Relaxed crystal structures

Ag6SnWS8 (F-43m), relaxed in r2SCAN:
{"group": "F-43m", "cell": {"a": 11.759}, "sites": [["Ag", "24f", 0.2621, 0, 0], ["Sn", "4c", 0.25, 0.25, 0.25], ["W", "4a", 0, 0, 0], ["S", "16e", 0.3698, 0.3698, 0.3698], ["S", "16e", 0.8893, 0.8893, 0.8893]]}

Cu6SnWSe8 (F-43m), relaxed in r2SCAN:
{"group": "F-43m", "cell": {"a": 11.293}, "sites": [["Cu", "24f", 0.2468, 0, 0], ["Sn", "4c", 0.25, 0.25, 0.25], ["W", "4a", 0, 0, 0], ["Se", "16e", 0.3816, 0.3816, 0.3816], ["Se", "16e", 0.8775, 0.8775, 0.8775]]}

Cu6GeWS8 (F-43m), relaxed in r2SCAN:
{"group": "F-43m", "cell": {"a": 10.652}, "sites": [["Cu", "24f", 0.2538, 0, 0], ["Ge", "4c", 0.25, 0.25, 0.25], ["W", "4a", 0, 0, 0], ["S", "16e", 0.3738, 0.3738, 0.3738], ["S", "16e", 0.8778, 0.8778, 0.8778]]}

Cu6SnMoS8 (F-43m), relaxed in r2SCAN:
{"group": "F-43m", "cell": {"a": 10.792}, "sites": [["Cu", "24f", 0.2505, 0, 0], ["Sn", "4c", 0.25, 0.25, 0.25], ["Mo", "4a", 0, 0, 0], ["S", "16e", 0.3803, 0.3803, 0.3803], ["S", "16e", 0.8794, 0.8794, 0.8794]]}
